Crystal record: Li5AgS4 (C2/m)

Li5AgS4 was modelled from Li5CuO4 (C2/m; itself a constructed crystal) by replacing Cu by Ag, then replacing O by S.

Method
We optimised the atoms and lattice with plane-wave r2SCAN in VASP, keeping the symmetry. We then ran the hybrid HSE06 (VASP) on the result. For comparison we relaxed it with PBEsol (VASP).

Computing times, on virtual CPUs of a shared Intel Xeon server
Method | k-points | One run
r2SCAN (VASP) | 6×6×5 | 6.3 min on 2 CPUs
PBEsol (VASP) | 6×6×5 | 4 min on 1 CPU
TM (VASP) | 6×6×5 | 70 min on 1 CPU
r2SCANh (VASP) | 3×3×3 | 5.4 min on 8 CPUs
HSE06 (VASP) | 8×8×8 | 1.8 h on 16 CPUs
HSE06+BSE (VASP) | 6×6×5 | 92 min on 16 CPUs
One run is the wall time to compute the 10-atom cell from scratch, at fixed geometry with those k-points, plus any analysis of its bands, orbitals and charges, which differs between methods. HSE06 (VASP) takes its exact exchange from every second k-point along each axis. The time of a method with +BSE in its name includes its semilocal bands and screening, but not the run whose gap it borrows.

The formation energy's elemental references include the S8 molecule. Optical values are for the mean permittivity over polarisations, from direct transitions, broadened by 0.1 eV or more, and lack excitons, local fields and phonons. They have a k-mesh of their own (10×10×8), which can leave them a few per cent off. For HSE06 they come from the transitions of r2SCAN, all moved by the difference between the direct gaps, which can jump by a few tenths of an eV where that gap changes its k-point or its bands. The onset of absorption is not the band gap. In tests on known crystals, it was typically 23% too low in PBEsol and 8% too low in r2SCAN, but 9% too high with the hybrid HSE06.

Structure
The crystal is monoclinic (C2/m). Its primitive cell in JSON:
{"lattice_angstrom": [[2.8765, -5.8885, 0.0639], [2.8765, 5.8885, 0.0639], [-1.3728, 0.0, 5.5858]], "species": ["Li", "Li", "Li", "Li", "Li", "S", "S", "S", "S", "Ag"], "fractional": [[0.0, 0.0, 0.0], [0.7155, 0.2845, 0.0], [0.2845, 0.7155, 0.0], [0.784, 0.216, 0.5], [0.216, 0.784, 0.5], [0.8802, 0.5997, 0.7458], [0.1198, 0.4003, 0.2542], [0.4003, 0.1198, 0.2542], [0.5997, 0.8802, 0.7458], [0.5, 0.5, 0.5]]}

Properties
Method | Band gap (eV) | Formation energy (eV/atom) | Volume per atom (Å³) | Onset of strong absorption (10 per μm), in eV
r2SCAN | 0.30 | −1.057 | 19.03 | 1.13
HSE06 | 0.77 | n/a | n/a | 1.65
PBEsol | 0.17 | −0.918 | 18.68 | 1.04

In r2SCAN the gap is indirect; the valence edge is mainly S p; the conduction edge is mainly S p and Ag d. Excitons were added by the Bethe-Salpeter equation (HSE06+BSE, in VASP), on r2SCAN bands moved rigidly to the gap of HSE06. In tests, such excitons' binding energies lay 10 to 90% above those of published calculations. The ions are held still. In a polar crystal their screening weakens the real binding, at times severalfold if it is well under 1 eV. In HSE06+BSE, the lowest direct exciton's binding energy is 0.44 eV. The binding energy counts from the smallest direct gap, and that exciton is dark or weak.

Stability
At 0 K, the machine-learned potential SevenNet-l3i5 finds almost no stiffness against one strain.